Relaxed structures from a DFT study of an adlayer of Cp on Al/Sc-terminated Al3Sc(111)

They can include metastable forms and reference structures, such as a clean host or a free molecule. Learned potentials proposed many of the starting structures, and made any amorphous part.

A slab (Al84C35H35Sc28), relaxed in rev-vdW-DF2 with the first 56 atoms held:
182
Lattice="15.3199 0 0 -7.66 13.2674 0 0 0 25" pbc="T T F"
Sc 0 0 6
Al 7.66 0 6
Al 2.736 0.948 6
Al 10.396 0.948 6
Sc 5.471 1.895 6
Al 13.131 1.895 6
Al 0.547 2.843 6
Al 8.207 2.843 6
Al 3.283 3.791 6
Sc 10.943 3.791 6
Al -1.641 4.738 6
Al 6.019 4.738 6
Sc 1.094 5.686 6
Al 8.754 5.686 6
Al -3.83 6.634 6
Al 3.83 6.634 6
Al -1.094 7.581 6
Sc 6.566 7.581 6
Al 1.641 8.529 6
Al 9.301 8.529 6
Sc -3.283 9.477 6
Al 4.377 9.477 6
Al -0.547 10.424 6
Al 7.113 10.424 6
Al -5.471 11.372 6
Sc 2.189 11.372 6
Al -2.736 12.32 6
Al 4.924 12.32 6
Al 6.019 0.316 8.364
Al 13.678 0.316 8.364
Al 1.094 1.264 8.364
Sc 8.754 1.264 8.364
Al 3.83 2.211 8.364
Al 11.49 2.211 8.364
Sc -1.094 3.159 8.364
Al 6.566 3.159 8.364
Al 1.641 4.107 8.364
Al 9.301 4.107 8.364
Sc 4.377 5.054 8.364
Al 12.037 5.054 8.364
Al -0.547 6.002 8.364
Al 7.113 6.002 8.364
Al 2.189 6.95 8.364
Sc 9.848 6.95 8.364
Al -2.736 7.897 8.364
Al 4.924 7.897 8.364
Sc 0 8.845 8.364
Al 7.66 8.845 8.364
Al -4.924 9.793 8.364
Al 2.736 9.793 8.364
Al -2.189 10.74 8.364
Sc 5.471 10.74 8.364
Al 0.547 11.688 8.364
Al 8.207 11.688 8.364
Sc -4.377 12.636 8.364
Al 3.283 12.636 8.364
Sc 12.039 0.623 10.707
Sc 2.197 2.497 10.719
Sc 7.665 4.447 10.721
Sc -2.188 6.314 10.697
Sc 3.247 8.214 10.717
Sc 8.742 10.112 10.678
Sc -1.081 12.027 10.683
Al 4.413 0.618 10.803
Al -0.535 1.571 10.804
Al 7.113 1.598 10.812
Al 9.858 2.56 10.794
Al 4.919 3.457 10.796
Al 12.571 3.475 10.806
Al 0.027 4.441 10.788
Al 2.716 5.371 10.797
Al 10.422 5.383 10.826
Al 5.477 6.335 10.801
Al 8.215 7.294 10.847
Al -4.369 8.245 10.822
Al 6.018 9.133 10.793
Al -1.658 9.189 10.821
Al 1.07 10.145 10.82
Al -3.811 11.033 10.769
Al 3.815 11.046 10.811
Al 6.59 12.007 10.785
Al -6.021 12.919 10.81
Al 1.653 12.942 10.797
Al 0.511 7.272 10.856
Al 7.712 0.037 13.033
Al 2.803 0.824 13.014
Al 10.343 1.019 13.043
Al -1.583 4.692 13.008
Al 5.932 4.73 13.035
Al 3.842 6.577 13.048
Al 7.062 10.381 13.044
Al 5.005 12.26 13.024
Al 13.188 1.915 13.067
Al 8.251 2.823 13.096
Al 0.505 2.887 13.082
Al 3.284 3.843 13.08
Al 8.847 5.754 13.081
Al -3.827 6.814 13.142
Al -1.242 7.73 13.147
Al 1.53 8.63 13.072
Al 4.425 9.488 13.075
Al -5.325 11.249 13.085
Al -2.774 12.16 13.118
Al 9.405 8.571 13.184
Al -0.649 10.418 13.217
Sc 5.465 1.874 13.592
Sc 10.984 3.817 13.649
Sc 1.074 5.753 13.641
Sc 2.239 11.419 13.634
Sc -7.614 13.25 13.562
Sc 6.563 7.538 13.679
Sc -3.322 9.501 14.503
H 4.192 13.09 15.634
H -1.868 3.586 15.743
C 11.711 4.989 15.738
H -3.14 5.964 15.67
C 0.741 7.129 15.731
H 0.453 8.176 15.688
H 8.638 11.024 15.691
C 8.266 12.045 15.693
C 3.366 12.389 15.692
C -6.245 13.212 15.674
H -5.163 13.229 15.666
H 9.24 0.452 15.83
C 4.967 0.715 15.787
C 6.348 1.026 15.805
C 0.566 1.072 15.792
C 4.236 1.935 15.805
C 6.475 2.441 15.841
C 5.174 2.997 15.85
C 12.378 3.737 15.762
H 7.369 5.226 15.807
C -0.163 6.041 15.829
C 6.985 6.243 15.812
C 2.061 6.612 15.806
H 2.97 7.205 15.834
H 4.438 10.446 15.834
C 3.496 10.982 15.806
C 6.915 12.457 15.843
C 1.988 12.713 15.8
H -3.102 12.979 15.822
H 7.153 0.303 15.878
C 14.549 0.606 15.896
H 3.158 2.042 15.882
H 0.897 2.102 15.88
C 11.394 2.728 15.92
H 7.393 3.007 15.938
C 10.319 4.755 15.9
H 4.767 5.94 15.877
H -1.242 6.123 15.893
C 5.616 6.612 15.854
C 7.758 7.433 15.901
H 8.841 7.49 15.943
C 10.129 3.357 16.013
H 4.942 4.049 15.956
C 0.598 4.854 15.977
C 1.97 5.202 15.96
H 9.558 5.519 16.011
C 5.542 8.02 15.956
C 6.866 8.532 15.986
C 2.204 10.43 15.969
C 1.268 11.5 15.959
H 6.064 11.797 15.974
H 13.676 1.226 16.078
H 11.573 1.669 16.059
H 2.798 4.516 16.113
H 4.627 8.586 16.092
H 7.142 9.572 16.129
H 0.197 11.4 16.11
H 9.199 2.845 16.231
H 0.191 3.867 16.162
H 1.981 9.387 16.162
C -3.915 10.667 16.646
C -3.627 8.397 16.734
C -2.341 9.001 16.735
H 9.647 9.295 16.717
C -4.596 9.427 16.676
C -2.522 10.407 16.683
H -1.739 11.16 16.716
H -4.392 11.64 16.673
H -3.841 7.338 16.84
H -1.391 8.479 16.816

A slab (Al84C35H35Sc28), relaxed in rev-vdW-DF2 with the first 56 atoms held:
182
Lattice="15.3199 0 0 -7.66 13.2674 0 0 0 25" pbc="T T F"
Sc 0 0 6
Al 7.66 0 6
Al 2.736 0.948 6
Al 10.396 0.948 6
Sc 5.471 1.895 6
Al 13.131 1.895 6
Al 0.547 2.843 6
Al 8.207 2.843 6
Al 3.283 3.791 6
Sc 10.943 3.791 6
Al -1.641 4.738 6
Al 6.019 4.738 6
Sc 1.094 5.686 6
Al 8.754 5.686 6
Al -3.83 6.634 6
Al 3.83 6.634 6
Al -1.094 7.581 6
Sc 6.566 7.581 6
Al 1.641 8.529 6
Al 9.301 8.529 6
Sc -3.283 9.477 6
Al 4.377 9.477 6
Al -0.547 10.424 6
Al 7.113 10.424 6
Al -5.471 11.372 6
Sc 2.189 11.372 6
Al -2.736 12.32 6
Al 4.924 12.32 6
Al 6.019 0.316 8.364
Al 13.678 0.316 8.364
Al 1.094 1.264 8.364
Sc 8.754 1.264 8.364
Al 3.83 2.211 8.364
Al 11.49 2.211 8.364
Sc -1.094 3.159 8.364
Al 6.566 3.159 8.364
Al 1.641 4.107 8.364
Al 9.301 4.107 8.364
Sc 4.377 5.054 8.364
Al 12.037 5.054 8.364
Al -0.547 6.002 8.364
Al 7.113 6.002 8.364
Al 2.189 6.95 8.364
Sc 9.848 6.95 8.364
Al -2.736 7.897 8.364
Al 4.924 7.897 8.364
Sc 0 8.845 8.364
Al 7.66 8.845 8.364
Al -4.924 9.793 8.364
Al 2.736 9.793 8.364
Al -2.189 10.74 8.364
Sc 5.471 10.74 8.364
Al 0.547 11.688 8.364
Al 8.207 11.688 8.364
Sc -4.377 12.636 8.364
Al 3.283 12.636 8.364
Sc 12.035 0.619 10.67
Sc 2.174 2.542 10.684
Sc 7.637 4.432 10.688
Sc -2.16 6.312 10.701
Sc 3.295 8.243 10.718
Sc 8.786 10.065 10.701
Sc -1.102 12.042 10.731
Al 4.351 0.655 10.822
Al 7.116 1.615 10.825
Al 9.858 2.563 10.783
Al 4.915 3.448 10.779
Al 12.558 3.442 10.837
Al 10.415 5.338 10.802
Al 2.697 5.381 10.78
Al 5.47 6.342 10.803
Al 8.186 7.231 10.795
Al 0.556 7.263 10.813
Al -4.348 8.182 10.835
Al -1.656 9.194 10.792
Al 6.063 9.166 10.817
Al 1.095 10.142 10.815
Al -3.848 11.045 10.807
Al 3.847 11.088 10.827
Al 6.618 12.009 10.782
Al -6.048 12.968 10.769
Al 1.669 12.97 10.819
Al -0.57 1.554 10.861
Al -0.021 4.395 10.881
Al 3.276 3.851 13.034
Al 5.936 4.718 12.995
Al 3.79 6.579 13.043
Al -1.09 7.692 13.02
Al 9.278 8.384 13.014
Al -2.86 12.337 13.042
Al 7.754 0.101 13.062
Al 2.589 0.91 13.112
Al 10.443 1.158 13.069
Al 8.34 2.895 13.148
Al -1.781 4.624 13.128
Al 8.883 5.6 13.143
Al 11.473 6.473 13.134
Al 1.588 8.592 13.074
Al 4.478 9.569 13.051
Al -0.535 10.423 13.121
Al -5.591 11.514 13.072
Al 5.152 12.395 13.054
Al 0.483 2.722 13.167
Al 7.147 10.525 13.171
Al 13.136 1.877 13.305
Sc -3.358 9.48 13.535
Sc 2.258 11.44 13.546
Sc 5.454 1.882 13.565
Sc 1.029 5.71 13.578
Sc 6.533 7.543 13.596
Sc 0.029 0.007 14.423
Sc 10.966 3.785 14.44
H 9.386 9.464 15.515
H 4.186 13.132 15.511
H -1.45 5.998 15.638
C -4.848 9.464 15.568
C 3.376 12.409 15.583
C -0.369 5.893 15.671
H 4.662 5.9 15.709
C 6.872 6.255 15.745
C 5.494 6.595 15.717
H 10.983 7.296 15.741
C -4.004 8.329 15.707
H 4.485 10.487 15.717
C -4.04 10.625 15.677
C 3.53 11.001 15.69
H -4.423 11.638 15.701
C 1.996 12.709 15.723
H 9.244 0.446 15.771
C 5.026 0.695 15.767
C 6.377 1.122 15.801
C 4.196 1.85 15.759
H 3.11 1.861 15.801
C 6.386 2.542 15.816
C 5.041 2.987 15.804
H -0.123 3.677 15.777
C 0.334 4.661 15.763
H 7.285 5.251 15.756
C 0.583 6.944 15.758
H 0.358 8.006 15.794
C 5.383 8.002 15.819
H 7.238 0.472 15.91
H 7.262 3.176 15.898
H 4.716 4.015 15.899
C 1.715 4.949 15.895
C 1.87 6.362 15.889
C 7.612 7.46 15.884
H 4.448 8.546 15.909
C 6.694 8.54 15.926
C -2.676 8.79 15.884
C -2.696 10.21 15.861
C 2.247 10.43 15.88
C 1.297 11.486 15.896
H -2.967 12.934 15.853
H 8.687 7.522 16.016
H -1.845 10.863 16.041
H 2.503 4.216 16.051
H 2.794 6.908 16.051
H -1.807 8.172 16.084
H 2.036 9.379 16.061
H 6.94 9.588 16.078
H 0.232 11.378 16.085
C 14.431 0.659 16.632
C 0.459 1.103 16.627
C 11.211 2.6 16.622
C 9.936 3.215 16.641
H 13.268 3.485 16.633
C 12.192 3.623 16.611
C 10.125 4.623 16.643
C 11.521 4.87 16.629
H 8.479 11.05 16.62
H 5.902 11.868 16.648
C 8.129 12.077 16.587
C 6.778 12.508 16.607
C -6.365 13.227 16.598
H 13.551 1.291 16.683
H 11.391 1.531 16.665
H 0.801 2.132 16.697
H 8.988 2.691 16.709
H 9.343 5.375 16.704
H -3.319 5.841 16.696
H -5.281 13.237 16.651

A slab (Al84C40H40Sc28), relaxed in rev-vdW-DF2 with the first 56 atoms held:
192
Lattice="15.3199 0 0 -7.66 13.2674 0 0 0 25" pbc="T T F"
Sc 0 0 6
Al 7.66 0 6
Al 2.736 0.948 6
Al 10.396 0.948 6
Sc 5.471 1.895 6
Al 13.131 1.895 6
Al 0.547 2.843 6
Al 8.207 2.843 6
Al 3.283 3.791 6
Sc 10.943 3.791 6
Al -1.641 4.738 6
Al 6.019 4.738 6
Sc 1.094 5.686 6
Al 8.754 5.686 6
Al -3.83 6.634 6
Al 3.83 6.634 6
Al -1.094 7.581 6
Sc 6.566 7.581 6
Al 1.641 8.529 6
Al 9.301 8.529 6
Sc -3.283 9.477 6
Al 4.377 9.477 6
Al -0.547 10.424 6
Al 7.113 10.424 6
Al -5.471 11.372 6
Sc 2.189 11.372 6
Al -2.736 12.32 6
Al 4.924 12.32 6
Al 6.019 0.316 8.364
Al 13.678 0.316 8.364
Al 1.094 1.264 8.364
Sc 8.754 1.264 8.364
Al 3.83 2.211 8.364
Al 11.49 2.211 8.364
Sc -1.094 3.159 8.364
Al 6.566 3.159 8.364
Al 1.641 4.107 8.364
Al 9.301 4.107 8.364
Sc 4.377 5.054 8.364
Al 12.037 5.054 8.364
Al -0.547 6.002 8.364
Al 7.113 6.002 8.364
Al 2.189 6.95 8.364
Sc 9.848 6.95 8.364
Al -2.736 7.897 8.364
Al 4.924 7.897 8.364
Sc 0 8.845 8.364
Al 7.66 8.845 8.364
Al -4.924 9.793 8.364
Al 2.736 9.793 8.364
Al -2.189 10.74 8.364
Sc 5.471 10.74 8.364
Al 0.547 11.688 8.364
Al 8.207 11.688 8.364
Sc -4.377 12.636 8.364
Al 3.283 12.636 8.364
Al 7.065 1.572 10.736
Sc 2.215 2.554 10.7
Sc 7.682 4.413 10.682
Sc -2.208 6.33 10.735
Sc 3.274 8.211 10.668
Sc -1.095 11.985 10.745
Al 4.379 0.635 10.826
Sc 12.076 0.631 10.796
Al -0.553 1.632 10.85
Al 9.874 2.55 10.785
Al 4.971 3.481 10.791
Al 12.568 3.501 10.817
Al 0.011 4.45 10.819
Al 2.747 5.409 10.791
Al 10.372 5.385 10.803
Al 5.535 6.346 10.766
Al 0.547 7.255 10.796
Al 8.197 7.316 10.753
Al -4.405 8.22 10.766
Al -1.603 9.141 10.762
Al 6.032 9.157 10.8
Al 1.111 10.133 10.774
Sc 8.793 10.162 10.775
Al 3.849 11.036 10.822
Al -3.818 11.059 10.752
Al 6.573 11.982 10.777
Al 1.665 12.936 10.789
Al -6.014 12.977 10.771
Al 7.672 0.075 13.027
Al 10.327 0.997 13.022
Al 8.116 2.765 12.97
Al 3.386 3.892 12.99
Al 8.59 5.873 13.034
Al 4.05 6.704 13.025
Al 1.605 8.592 12.989
Al 2.658 0.891 13.073
Al 0.572 2.879 13.079
Al -1.653 4.684 13.139
Al 6.04 4.871 13.142
Al 11.399 6.657 13.072
Al -1.054 7.587 13.136
Al 9.249 8.485 13.135
Al 4.46 9.417 13.134
Al -0.548 10.321 13.123
Al 7.045 10.348 13.105
Al 4.989 12.187 13.084
Al -2.823 12.257 13.082
Sc -3.262 9.43 13.222
Sc 7.632 13.266 13.248
Sc 5.419 1.897 13.549
Al 13.073 1.942 13.48
Sc 10.766 3.834 13.487
Sc 1.202 5.729 13.5
Al -5.433 11.407 13.515
Sc 2.17 11.403 13.523
Sc 6.57 7.658 14.384
H -0.358 1.098 15.114
H 7.98 4.211 15.291
H -4.269 9.508 15.268
H 7.274 12.163 15.292
C 13.93 1.43 15.393
C 9.053 4.048 15.388
H 3.14 7.552 15.417
H 8.924 10.166 15.442
C 2.37 6.787 15.486
H 3.535 0.193 15.614
C 4.311 0.95 15.605
H 9.239 1.823 15.581
C 9.708 2.799 15.562
H 3.614 4.943 15.581
C 10.023 5.073 15.578
C 2.627 5.393 15.58
H 9.794 6.134 15.627
C -3.291 9.136 15.604
C 4.101 2.352 15.656
H 3.124 2.823 15.684
C 0.975 6.99 15.677
C 0.989 11.068 15.729
C -6.074 11.186 15.681
C -7.034 12.283 15.7
C 1.308 12.446 15.667
C 2.724 12.577 15.692
H 0.594 13.261 15.725
H 10.948 0.234 15.775
C 5.699 0.706 15.76
C 11.069 3.049 15.835
H -0.748 3.567 15.751
C 1.397 4.733 15.817
H 0.451 7.938 15.771
C 2.208 10.342 15.803
H -0.005 10.638 15.816
C 3.277 11.272 15.785
C 6.346 1.961 15.92
C 5.364 2.977 15.854
C 11.27 4.452 15.853
C 0.378 5.72 15.87
H -3.799 6.987 15.935
H 4.329 11.027 15.903
H -1.503 12.994 15.869
H 1.266 3.673 16.017
H 5.548 4.038 16.003
H 2.293 9.275 15.971
H 11.787 2.289 16.098
H 12.2 4.955 16.104
H -0.673 5.564 16.089
C -3.114 7.809 16.099
H -2.216 11.03 16.117
H 7.389 2.117 16.164
C -1.171 2.669 16.179
C -2.278 9.947 16.196
H 5.416 12.743 16.179
C 13.31 0.517 16.374
C 7.758 8.011 16.544
C 5.487 8.344 16.529
C 6.741 9.002 16.481
H 6.899 10.077 16.458
C 7.126 6.743 16.634
C 5.723 6.949 16.622
H 8.831 8.196 16.579
H 4.516 8.831 16.557
H 4.961 6.183 16.733
C -6.645 13.182 16.704
H 7.63 5.789 16.755
C -5.16 11.447 16.757
H 0.523 0.845 16.98
C -2.004 7.806 16.956
C -1.487 9.119 17.015
H -4.348 10.798 17.07
C -5.501 12.657 17.349
C 13.699 2.493 17.457
H -1.63 6.955 17.522
C 13.171 1.153 17.578
H -0.64 9.439 17.621
H -1.618 3.244 18.248
H -4.97 13.133 18.172
H 12.737 0.724 18.48

A slab (Al84C40H40Sc28), relaxed in rev-vdW-DF2 with the first 56 atoms held:
192
Lattice="15.3199 0 0 -7.66 13.2674 0 0 0 25" pbc="T T F"
Sc 0 0 6
Al 7.66 0 6
Al 2.736 0.948 6
Al 10.396 0.948 6
Sc 5.471 1.895 6
Al 13.131 1.895 6
Al 0.547 2.843 6
Al 8.207 2.843 6
Al 3.283 3.791 6
Sc 10.943 3.791 6
Al -1.641 4.738 6
Al 6.019 4.738 6
Sc 1.094 5.686 6
Al 8.754 5.686 6
Al -3.83 6.634 6
Al 3.83 6.634 6
Al -1.094 7.581 6
Sc 6.566 7.581 6
Al 1.641 8.529 6
Al 9.301 8.529 6
Sc -3.283 9.477 6
Al 4.377 9.477 6
Al -0.547 10.424 6
Al 7.113 10.424 6
Al -5.471 11.372 6
Sc 2.189 11.372 6
Al -2.736 12.32 6
Al 4.924 12.32 6
Al 6.019 0.316 8.364
Al 13.678 0.316 8.364
Al 1.094 1.264 8.364
Sc 8.754 1.264 8.364
Al 3.83 2.211 8.364
Al 11.49 2.211 8.364
Sc -1.094 3.159 8.364
Al 6.566 3.159 8.364
Al 1.641 4.107 8.364
Al 9.301 4.107 8.364
Sc 4.377 5.054 8.364
Al 12.037 5.054 8.364
Al -0.547 6.002 8.364
Al 7.113 6.002 8.364
Al 2.189 6.95 8.364
Sc 9.848 6.95 8.364
Al -2.736 7.897 8.364
Al 4.924 7.897 8.364
Sc 0 8.845 8.364
Al 7.66 8.845 8.364
Al -4.924 9.793 8.364
Al 2.736 9.793 8.364
Al -2.189 10.74 8.364
Sc 5.471 10.74 8.364
Al 0.547 11.688 8.364
Al 8.207 11.688 8.364
Sc -4.377 12.636 8.364
Al 3.283 12.636 8.364
Sc 12.019 0.621 10.669
Sc 2.17 2.551 10.704
Sc 7.643 4.436 10.689
Sc -2.154 6.306 10.696
Sc 3.297 8.238 10.718
Sc 8.775 10.071 10.707
Sc -1.113 12.033 10.749
Al 4.349 0.676 10.81
Al -0.579 1.536 10.814
Al 7.117 1.609 10.836
Al 9.861 2.555 10.792
Al 12.553 3.434 10.791
Al 4.925 3.461 10.794
Al 10.443 5.34 10.805
Al 2.724 5.389 10.797
Al 5.474 6.352 10.796
Al 8.229 7.243 10.83
Al 0.559 7.251 10.783
Al -4.313 8.203 10.795
Al -1.655 9.187 10.781
Al 6.06 9.168 10.791
Al 1.118 10.136 10.787
Al -3.858 11.051 10.836
Al 3.847 11.083 10.828
Al 6.597 12.028 10.755
Al -6.045 12.963 10.822
Al 1.66 12.963 10.821
Al -0.032 4.383 10.859
Al 3.311 3.862 13.042
Al 5.958 4.79 13.021
Al -1.077 7.661 13.005
Al 9.445 8.455 13.017
Al 4.498 9.538 13.044
Al -0.466 10.386 13.048
Al -2.873 12.412 13.04
Al 7.753 0.075 13.086
Al 10.418 1.114 13.1
Al 0.452 2.664 13.114
Al 8.346 2.882 13.124
Al -1.849 4.618 13.08
Al 8.906 5.58 13.083
Al 3.848 6.614 13.129
Al 1.593 8.526 13.057
Al 7.13 10.614 13.096
Al 5.116 12.404 13.062
Al 2.6 0.914 13.171
Al 11.489 6.548 13.19
Al -5.59 11.483 13.156
Al 13.093 1.889 13.28
Sc 1.016 5.657 13.432
Sc 6.656 7.624 13.475
Sc 2.252 11.378 13.547
Sc 5.475 1.937 13.564
Sc -3.24 9.55 13.608
Sc 10.908 3.806 14.425
Sc -0.022 0.042 14.458
H -0.937 3.963 15.466
C -0.141 4.704 15.459
C -0.326 6.113 15.511
H -1.297 6.601 15.541
C 8.163 7.701 15.499
H 9.25 7.708 15.504
C 1.248 4.439 15.616
C 7.357 6.533 15.616
C 7.311 8.832 15.608
H 7.64 9.867 15.642
H 4.73 11.137 15.641
H 11.035 0.175 15.704
C 5.946 3.148 15.737
H 1.681 3.45 15.744
H 7.747 5.522 15.677
C 0.948 6.711 15.73
C 2.709 10.163 15.744
C -2.174 10.519 15.703
C -3.543 10.891 15.74
H -1.325 11.195 15.682
C 3.647 11.228 15.654
C 2.93 12.451 15.704
C 5.851 0.858 15.811
C 4.521 1.354 15.832
H 7.818 1.921 15.819
C 6.734 1.967 15.761
C 4.577 2.769 15.784
H 6.31 4.166 15.814
C 1.913 5.681 15.8
C 6.013 6.944 15.814
C 5.983 8.36 15.802
C -2.097 9.11 15.846
H 2.946 9.104 15.83
H -3.932 11.904 15.755
H 3.626 0.752 15.938
H 3.748 3.457 15.923
H 1.136 7.762 15.934
H -1.177 8.544 15.95
C -4.312 9.707 15.884
C 1.417 10.734 15.875
C 1.548 12.145 15.851
H -1.521 13.088 15.94
C -3.415 8.605 15.955
H 5.113 8.97 16.019
H -5.388 9.67 16.027
H 0.753 12.868 16.014
H 2.953 5.81 16.097
H 5.17 6.299 16.05
H -3.684 7.567 16.132
H 0.503 10.177 16.056
C 14.055 0.207 16.612
H 12.975 0.319 16.628
C -0.308 1.253 16.621
C 10.448 2.721 16.622
C 11.8 3.152 16.639
H 8.539 3.873 16.635
C 9.623 3.872 16.586
C 11.808 4.57 16.614
C 10.462 5.014 16.578
H 10.121 6.044 16.605
C 7.095 12.244 16.647
C 0.981 0.667 16.661
H 1.912 1.219 16.743
H 10.097 1.695 16.694
H -0.509 2.319 16.655
H 12.672 2.51 16.705
H -2.63 5.202 16.67
H 6.638 11.261 16.724
C -6.834 12.525 16.674
H -6.035 11.793 16.755
H 5.219 5.057 18.233
C 4.203 5.416 18.396
H 4.457 7.649 18.379
C 3.801 6.785 18.48
H 3.058 3.523 18.704
C 3.074 4.612 18.658
C 2.431 6.815 18.792
C 1.977 5.471 18.903
H 1.827 7.708 18.95
H 0.961 5.159 19.143

A slab (Al84C40H40Sc28), relaxed in rev-vdW-DF2 with the first 56 atoms held:
192
Lattice="15.3199 0 0 -7.66 13.2674 0 0 0 25" pbc="T T F"
Sc 0 0 6
Al 7.66 0 6
Al 2.736 0.948 6
Al 10.396 0.948 6
Sc 5.471 1.895 6
Al 13.131 1.895 6
Al 0.547 2.843 6
Al 8.207 2.843 6
Al 3.283 3.791 6
Sc 10.943 3.791 6
Al -1.641 4.738 6
Al 6.019 4.738 6
Sc 1.094 5.686 6
Al 8.754 5.686 6
Al -3.83 6.634 6
Al 3.83 6.634 6
Al -1.094 7.581 6
Sc 6.566 7.581 6
Al 1.641 8.529 6
Al 9.301 8.529 6
Sc -3.283 9.477 6
Al 4.377 9.477 6
Al -0.547 10.424 6
Al 7.113 10.424 6
Al -5.471 11.372 6
Sc 2.189 11.372 6
Al -2.736 12.32 6
Al 4.924 12.32 6
Al 6.019 0.316 8.364
Al 13.678 0.316 8.364
Al 1.094 1.264 8.364
Sc 8.754 1.264 8.364
Al 3.83 2.211 8.364
Al 11.49 2.211 8.364
Sc -1.094 3.159 8.364
Al 6.566 3.159 8.364
Al 1.641 4.107 8.364
Al 9.301 4.107 8.364
Sc 4.377 5.054 8.364
Al 12.037 5.054 8.364
Al -0.547 6.002 8.364
Al 7.113 6.002 8.364
Al 2.189 6.95 8.364
Sc 9.848 6.95 8.364
Al -2.736 7.897 8.364
Al 4.924 7.897 8.364
Sc 0 8.845 8.364
Al 7.66 8.845 8.364
Al -4.924 9.793 8.364
Al 2.736 9.793 8.364
Al -2.189 10.74 8.364
Sc 5.471 10.74 8.364
Al 0.547 11.688 8.364
Al 8.207 11.688 8.364
Sc -4.377 12.636 8.364
Al 3.283 12.636 8.364
Al 7.064 1.574 10.735
Sc 2.214 2.556 10.7
Sc 7.682 4.415 10.683
Sc -2.209 6.332 10.734
Sc 3.274 8.213 10.667
Sc -1.096 11.986 10.745
Al 4.378 0.638 10.825
Sc 12.074 0.633 10.795
Al -0.555 1.634 10.85
Al 9.873 2.552 10.785
Al 4.97 3.483 10.79
Al 12.566 3.504 10.817
Al 0.009 4.452 10.818
Al 2.746 5.411 10.79
Al 10.371 5.387 10.803
Al 5.534 6.348 10.765
Al 0.546 7.258 10.796
Al 8.196 7.319 10.752
Al -4.406 8.223 10.766
Al -1.604 9.143 10.762
Al 6.031 9.159 10.802
Al 1.111 10.135 10.773
Sc 8.792 10.165 10.774
Al 3.848 11.038 10.822
Al -3.819 11.061 10.752
Al 6.572 11.985 10.778
Al 1.664 12.938 10.79
Al -6.015 12.979 10.772
Al 7.67 0.079 13.027
Al 10.326 1.003 13.023
Al 8.114 2.767 12.97
Al 3.385 3.896 12.989
Al 8.588 5.879 13.034
Al 4.049 6.709 13.023
Al 1.605 8.597 12.988
Al 2.656 0.897 13.072
Al 0.568 2.884 13.079
Al -1.657 4.688 13.139
Al 6.038 4.875 13.142
Al 11.399 6.661 13.072
Al -1.056 7.591 13.134
Al 9.247 8.491 13.134
Al 4.456 9.424 13.135
Al -0.55 10.322 13.123
Al 7.043 10.355 13.105
Al 4.986 12.192 13.084
Al -2.826 12.262 13.081
Sc 15.289 0.005 13.249
Sc -3.264 9.435 13.223
Sc 5.416 1.902 13.549
Al 13.067 1.95 13.481
Sc 10.76 3.841 13.489
Sc 1.2 5.733 13.494
Al -5.436 11.414 13.514
Sc 2.166 11.408 13.526
Sc 6.566 7.666 14.378
H -0.368 1.116 15.112
H 7.967 4.213 15.288
H -4.289 9.535 15.268
H 7.268 12.177 15.293
C 13.92 1.441 15.395
C 9.04 4.054 15.386
H 3.138 7.557 15.414
H 8.924 10.185 15.448
C 2.368 6.792 15.481
H 3.539 0.193 15.613
C 4.312 0.953 15.605
H 9.236 1.83 15.586
C 9.7 2.809 15.565
H 3.61 4.946 15.579
C 10.006 5.084 15.573
C 2.624 5.396 15.575
H 9.771 6.144 15.62
C -3.316 9.152 15.602
H 8.247 0.007 15.721
C 4.096 2.355 15.655
H 3.117 2.822 15.683
C 0.973 6.995 15.67
C 0.978 11.079 15.73
C -6.077 11.207 15.685
C -7.04 12.301 15.7
C 1.3 12.457 15.666
C 2.715 12.587 15.693
H 10.939 0.244 15.776
C 5.7 0.714 15.761
C 11.059 3.066 15.839
H -0.762 3.576 15.782
C 1.393 4.738 15.81
H 0.45 7.944 15.762
C 2.196 10.353 15.809
H -0.016 10.652 15.816
C 3.266 11.282 15.791
C 6.342 1.972 15.921
C 5.357 2.984 15.854
C 11.255 4.47 15.852
C 0.374 5.726 15.862
H -3.839 7.004 15.919
H 4.318 11.035 15.911
H -1.499 13.004 15.871
H 1.26 3.678 16.009
H 5.538 4.046 16.003
H 2.28 9.286 15.978
H 11.781 2.309 16.104
H 12.182 4.977 16.104
H -0.677 5.569 16.078
C -3.144 7.818 16.079
H -2.217 11.031 16.117
H 7.385 2.132 16.166
C -1.186 2.671 16.196
C -2.288 9.947 16.186
H 5.405 12.744 16.153
C 13.298 0.515 16.362
H 6.892 10.092 16.447
C 7.75 8.026 16.54
C 5.48 8.359 16.52
H 4.509 8.846 16.544
C 6.734 9.017 16.472
C 7.118 6.759 16.631
C 5.716 6.964 16.617
H 8.823 8.211 16.576
H 4.953 6.199 16.727
C -6.654 13.204 16.702
H 7.622 5.804 16.755
C -5.164 11.473 16.761
C -2.024 7.798 16.925
H 0.512 0.866 16.975
C -1.495 9.104 16.99
H -4.351 10.828 17.075
C -5.509 12.684 17.349
C 13.678 2.479 17.471
H -1.655 6.938 17.481
C 13.15 1.137 17.573
H -0.638 9.411 17.59
H -4.979 13.164 18.171
H -1.644 3.219 18.271
H 12.712 0.695 18.467
